Relaxed crystal structures

Ni6AlTe2 (I4mm), relaxed in r2SCAN:
{"group": "I4mm", "cell": {"a": 3.692, "c": 18.925}, "sites": [["Ni", "2a", 0, 0, 0], ["Ni", "2a", 0, 0, 0.307], ["Ni", "4b", 0, 0.5, 0.0874], ["Ni", "4b", 0, 0.5, 0.4114], ["Al", "2a", 0, 0, 0.4993], ["Te", "2a", 0, 0, 0.1739], ["Te", "2a", 0, 0, 0.8179]]}

Mg3Ni2Al (Fd-3m), relaxed in r2SCAN:
{"group": "Fd-3m", "origin": 2, "cell": {"a": 11.43}, "sites": [["Mg", "48f", 0.43, 0.125, 0.125], ["Al", "16c", 0, 0, 0], ["Ni", "32e", 0.2051, 0.2051, 0.2051]]}

CoNi3Al3Si (R3), relaxed in r2SCAN:
{"group": "R3", "cell": {"a": 6.464, "c": 7.709}, "sites": [["Co", "3a", 0, 0, 0.145], ["Ni", "9b", 0.0736, 0.6346, 0.3], ["Si", "3a", 0, 0, 0.8555], ["Al", "9b", 0.2675, 0.0442, 0.3885]]}

LiNi2Al3 (P-3m1), relaxed in r2SCAN:
{"group": "P-3m1", "cell": {"a": 4.095, "c": 5.01}, "sites": [["Ni", "2d", "1/3", "2/3", 0.1677], ["Al", "2d", "1/3", "2/3", 0.6713], ["Al", "1a", 0, 0, 0], ["Li", "1b", 0, 0, 0.5]]}

Ni4Al4Si (P-4c2), no spin, relaxed in r2SCAN:
{"group": "P-4c2", "cell": {"a": 5.078, "c": 18.693}, "sites": [["Ni", "2c", 0, 0, 0], ["Ni", "4i", 0, 0.5, 0.0465], ["Ni", "4h", 0.5, 0.5, 0.1519], ["Ni", "4i", 0, 0.5, 0.3201], ["Ni", "2a", 0, 0, 0.25], ["Si", "4e", 0.3155, 0.3155, 0.25], ["Al", "8j", 0.3705, 0.2217, 0.0582], ["Al", "8j", 0.2336, 0.1117, 0.8584]]}

Ni4Ga3Al (R3), relaxed in r2SCAN:
{"group": "R3", "cell": {"a": 6.492, "c": 7.991}, "sites": [["Ni", "3a", 0, 0, 0.145], ["Ni", "9b", 0.0712, 0.6422, 0.2865], ["Al", "3a", 0, 0, 0.8456], ["Ga", "9b", 0.2735, 0.0419, 0.3872]]}

FeNi3Al2Si2 (P1), relaxed in r2SCAN:
{"group": "P1", "cell": {"a": 4.468, "b": 4.522, "c": 4.534, "alpha": 90.25, "beta": 90.18, "gamma": 91.75}, "sites": [["Fe", "1a", 0.14, 0.14, 0.14], ["Ni", "1a", 0.3795, 0.8646, 0.6448], ["Ni", "1a", 0.8485, 0.6566, 0.3614], ["Ni", "1a", 0.6607, 0.3605, 0.8501], ["Si", "1a", 0.8604, 0.8467, 0.8413], ["Si", "1a", 0.6522, 0.1638, 0.3271], ["Al", "1a", 0.1634, 0.3442, 0.6436], ["Al", "1a", 0.3412, 0.653, 0.1475]]}

Ni4BeAl2Si (P1), no spin, relaxed in r2SCAN:
{"group": "P1", "cell": {"a": 4.442, "b": 4.441, "c": 4.463, "alpha": 89.79, "beta": 89.81, "gamma": 91.49}, "sites": [["Ni", "1a", 0.14, 0.14, 0.14], ["Ni", "1a", 0.3702, 0.8617, 0.636], ["Ni", "1a", 0.8519, 0.6517, 0.3522], ["Ni", "1a", 0.6566, 0.3448, 0.8539], ["Be", "1a", 0.8548, 0.8384, 0.8338], ["Si", "1a", 0.6637, 0.1545, 0.3377], ["Al", "1a", 0.1574, 0.3472, 0.649], ["Al", "1a", 0.3493, 0.661, 0.1363]]}

CoNi3Al3Si (P1), relaxed in r2SCAN:
{"group": "P1", "cell": {"a": 4.516, "b": 4.536, "c": 4.531, "alpha": 89.21, "beta": 89.12, "gamma": 90.71}, "sites": [["Co", "1a", 0.145, 0.145, 0.145], ["Ni", "1a", 0.3724, 0.8612, 0.629], ["Ni", "1a", 0.8462, 0.6409, 0.347], ["Ni", "1a", 0.6529, 0.3494, 0.8462], ["Al", "1a", 0.8584, 0.8464, 0.833], ["Si", "1a", 0.6595, 0.1564, 0.3261], ["Al", "1a", 0.1643, 0.3463, 0.645], ["Al", "1a", 0.3427, 0.6552, 0.1402]]}

Ni2Al2Si (P3m1), relaxed in PBEsol:
{"group": "P3m1", "cell": {"a": 3.978, "c": 4.702}, "sites": [["Ni", "1b", "1/3", "2/3", 0.14], ["Ni", "1c", "2/3", "1/3", 0.8364], ["Al", "1b", "1/3", "2/3", 0.632], ["Al", "1a", 0, 0, -0.0007], ["Si", "1c", "2/3", "1/3", 0.3384]]}

Ni4Al5Si (P3m1), relaxed in r2SCAN:
{"group": "P3m1", "cell": {"a": 3.995, "c": 9.557}, "sites": [["Al", "1a", 0, 0, 0], ["Ni", "1b", "1/3", "2/3", 0.0766], ["Si", "1c", "2/3", "1/3", 0.1742], ["Al", "1b", "1/3", "2/3", 0.3205], ["Ni", "1c", "2/3", "1/3", 0.4167], ["Al", "1a", 0, 0, 0.5015], ["Ni", "1b", "1/3", "2/3", 0.5698], ["Al", "1c", "2/3", "1/3", 0.6733], ["Al", "1b", "1/3", "2/3", 0.8226], ["Ni", "1c", "2/3", "1/3", 0.9313]]}

Ni2Al2Si (P-3m1), relaxed in r2SCAN:
{"group": "P-3m1", "cell": {"a": 3.987, "c": 9.387}, "sites": [["Al", "1a", 0, 0, 0], ["Al", "1b", 0, 0, 0.5], ["Ni", "2d", "1/3", "2/3", 0.0727], ["Si", "2d", "1/3", "2/3", 0.8242], ["Al", "2d", "1/3", "2/3", 0.3223], ["Ni", "2d", "1/3", "2/3", 0.5797]]}

Ni4BeAl2Si3 (P3m1), relaxed in PBEsol:
{"group": "P3m1", "cell": {"a": 3.88, "c": 9.28}, "sites": [["Al", "1a", 0, 0, 0], ["Ni", "1b", "1/3", "2/3", 0.0718], ["Si", "1c", "2/3", "1/3", 0.1693], ["Be", "1b", "1/3", "2/3", 0.3074], ["Ni", "1c", "2/3", "1/3", 0.4113], ["Si", "1a", 0, 0, 0.4617], ["Ni", "1b", "1/3", "2/3", 0.554], ["Si", "1c", "2/3", "1/3", 0.6625], ["Al", "1b", "1/3", "2/3", 0.8087], ["Ni", "1c", "2/3", "1/3", 0.9116]]}

FeNi3Al2Si2 (P21), relaxed in r2SCAN:
{"group": "P2_1", "cell": {"a": 4.512, "b": 4.472, "c": 9.108, "beta": 89.83}, "sites": [["Fe", "2a", 0.8591, 0.645, 0.0472], ["Ni", "2a", 0.3487, 0.8699, 0.1905], ["Ni", "2a", 0.6265, 0.3669, 0.2884], ["Ni", "2a", 0.1411, 0.1835, 0.4389], ["Si", "2a", 0.6507, 0.1583, 0.0449], ["Si", "2a", 0.1439, 0.3599, 0.201], ["Al", "2a", 0.8424, 0.8569, 0.2985], ["Al", "2a", 0.3485, 0.6865, 0.4546]]}

Ni4Al4GeSi (P3m1), relaxed in r2SCAN:
{"group": "P3m1", "cell": {"a": 4.003, "c": 9.486}, "sites": [["Al", "1a", 0, 0, 0], ["Ni", "1b", "1/3", "2/3", 0.0681], ["Si", "1c", "2/3", "1/3", 0.1669], ["Al", "1b", "1/3", "2/3", 0.3125], ["Ni", "1c", "2/3", "1/3", 0.4107], ["Al", "1a", 0, 0, 0.4895], ["Ni", "1b", "1/3", "2/3", 0.5649], ["Ge", "1c", "2/3", "1/3", 0.6685], ["Al", "1b", "1/3", "2/3", 0.8159], ["Ni", "1c", "2/3", "1/3", 0.9216]]}

Ni2Al2Si (P-3m1), relaxed in r2SCAN:
{"group": "P-3m1", "cell": {"a": 3.944, "c": 9.631}, "sites": [["Ni", "1a", 0, 0, 0], ["Ni", "1b", 0, 0, 0.5], ["Ni", "2d", "1/3", "2/3", 0.3301], ["Si", "2d", "1/3", "2/3", 0.0853], ["Al", "2c", 0, 0, 0.2416], ["Al", "2d", "1/3", "2/3", 0.589]]}

Ni2Al2Si (P2/m), relaxed in r2SCAN:
{"group": "P2/m", "cell": {"a": 6.903, "b": 3.981, "c": 4.707, "beta": 90.32}, "sites": [["Al", "1a", 0, 0, 0], ["Al", "1e", 0.5, 0.5, 0], ["Ni", "2m", 0.3424, 0, 0.1612], ["Ni", "2n", 0.8281, 0.5, 0.1485], ["Si", "2m", 0.33, 0, 0.6544], ["Al", "2n", 0.8312, 0.5, 0.6429]]}
